Relaxed surfaces of Zr25S19SeO30 (I4)

Miller indices refer to the conventional cell with roughly a = 8.0 Å, c = 30.5 Å. A slab's termination, or an adsorbate's site, needn't be the most stable one. Unless it was free, the lattice is the bulk crystal's, which may come from another functional.

A (001) slab (30 O, 19 S, 1 Se and 25 Zr atoms), relaxed in r2SCAN with the first 25 atoms held:
75
Lattice="8.0549 0 0 0 8.0549 0 0 0 28.7204" pbc="T T F"
O 4.027 0 12.42
O 6.444 0.804 12.418
O 0.804 1.611 12.418
O 3.222 2.416 12.42
O 5.639 3.222 12.42
O 0 4.027 12.42
O 2.416 4.833 12.42
O 4.833 5.639 12.42
O 7.251 6.444 12.418
O 1.611 7.251 12.418
Zr 2.415 0.807 13.678
Zr 7.248 2.415 13.678
Zr 4.027 4.027 13.675
Zr 0.807 5.639 13.678
Zr 5.639 7.248 13.678
S 0 0 14.796
S 4.834 1.61 14.794
S 1.61 3.221 14.794
S 6.445 4.834 14.794
S 3.221 6.445 14.794
S 2.418 0.806 16.435
S 7.249 2.418 16.435
S 4.027 4.027 16.432
S 0.806 5.637 16.435
S 5.637 7.249 16.435
S 0 0 7.401
S 4.832 1.612 7.402
S 1.612 3.223 7.402
S 6.443 4.832 7.402
S 3.223 6.443 7.402
Zr 2.416 0.806 8.641
Zr 7.249 2.416 8.641
Zr 4.027 4.027 8.641
Zr 0.806 5.638 8.641
Zr 5.638 7.249 8.641
O 4.027 0 9.892
O 6.444 0.805 9.891
O 0.805 1.611 9.891
O 3.222 2.416 9.893
O 5.639 3.222 9.893
O 0 4.027 9.892
O 2.416 4.833 9.893
O 4.833 5.639 9.893
O 7.25 6.444 9.891
O 1.611 7.25 9.891
Zr 0 0 11.153
Zr 4.833 1.61 11.153
Zr 1.61 3.222 11.153
Zr 6.445 4.833 11.153
Zr 3.222 6.445 11.153
Zr 0 0 17.572
Zr 4.836 1.612 17.551
Zr 1.612 3.219 17.551
Zr 6.443 4.836 17.551
Zr 3.219 6.443 17.551
O 4.027 0 18.789
O 6.443 0.804 18.815
O 0.804 1.612 18.815
O 3.221 2.419 18.789
O 5.635 3.221 18.789
O 0 4.027 18.789
O 2.419 4.834 18.789
O 4.834 5.635 18.789
O 7.251 6.443 18.815
O 1.612 7.251 18.815
Zr 2.439 0.819 20.037
Zr 7.236 2.439 20.037
Zr 0.819 5.616 20.037
Zr 5.616 7.236 20.037
Zr 4.027 4.027 20.05
S 4.788 1.62 21.275
S 1.62 3.267 21.275
S 6.435 4.788 21.275
S 3.267 6.435 21.275
Se 0 0 21.456

A (001) slab (30 O, 19 S, 1 Se and 25 Zr atoms), relaxed in r2SCAN with the first 25 atoms held:
75
Lattice="8.0549 0 0 0 8.0549 0 0 0 28.6994" pbc="T T F"
S 2.413 0.807 12.247
S 7.248 2.413 12.247
S 0.807 5.642 12.247
S 5.642 7.248 12.247
Se 4.027 4.027 12.288
S 0 0 13.903
S 4.838 1.594 13.911
S 1.594 3.217 13.911
S 6.461 4.838 13.911
S 3.217 6.461 13.911
Zr 2.416 0.805 15.025
Zr 7.25 2.416 15.025
Zr 0.805 5.639 15.025
Zr 5.639 7.25 15.025
Zr 4.027 4.027 15.081
O 4.027 0 16.292
O 6.444 0.804 16.288
O 0.804 1.61 16.288
O 3.22 2.414 16.296
O 5.641 3.22 16.296
O 0 4.027 16.292
O 2.414 4.835 16.296
O 4.835 5.641 16.296
O 7.251 6.444 16.288
O 1.61 7.251 16.288
S 0 0 7.388
S 4.837 1.611 7.392
S 1.611 3.217 7.392
S 6.444 4.837 7.392
S 3.217 6.444 7.392
Zr 2.413 0.812 8.626
Zr 7.243 2.413 8.626
Zr 4.027 4.027 8.64
Zr 0.812 5.642 8.626
Zr 5.642 7.243 8.626
O 4.027 0 9.866
O 6.446 0.798 9.872
O 0.798 1.608 9.872
O 3.218 2.413 9.874
O 5.642 3.218 9.874
O 0 4.027 9.866
O 2.413 4.837 9.874
O 4.837 5.642 9.874
O 7.257 6.446 9.872
O 1.608 7.257 9.872
Zr 0 0 11.128
Zr 4.842 1.588 11.115
Zr 1.588 3.213 11.115
Zr 6.467 4.842 11.115
Zr 3.213 6.467 11.115
Zr 0 0 17.549
Zr 4.835 1.605 17.56
Zr 1.605 3.22 17.56
Zr 6.45 4.835 17.56
Zr 3.22 6.45 17.56
O 4.027 0 18.821
O 6.444 0.804 18.818
O 0.804 1.611 18.818
O 3.222 2.416 18.82
O 5.639 3.222 18.82
O 0 4.027 18.821
O 2.416 4.833 18.82
O 4.833 5.639 18.82
O 7.251 6.444 18.818
O 1.611 7.251 18.818
Zr 2.415 0.807 20.071
Zr 7.248 2.415 20.071
Zr 4.027 4.027 20.068
Zr 0.807 5.64 20.071
Zr 5.64 7.248 20.071
S 0 0 21.308
S 4.836 1.61 21.31
S 1.61 3.219 21.31
S 6.445 4.836 21.31
S 3.219 6.445 21.31
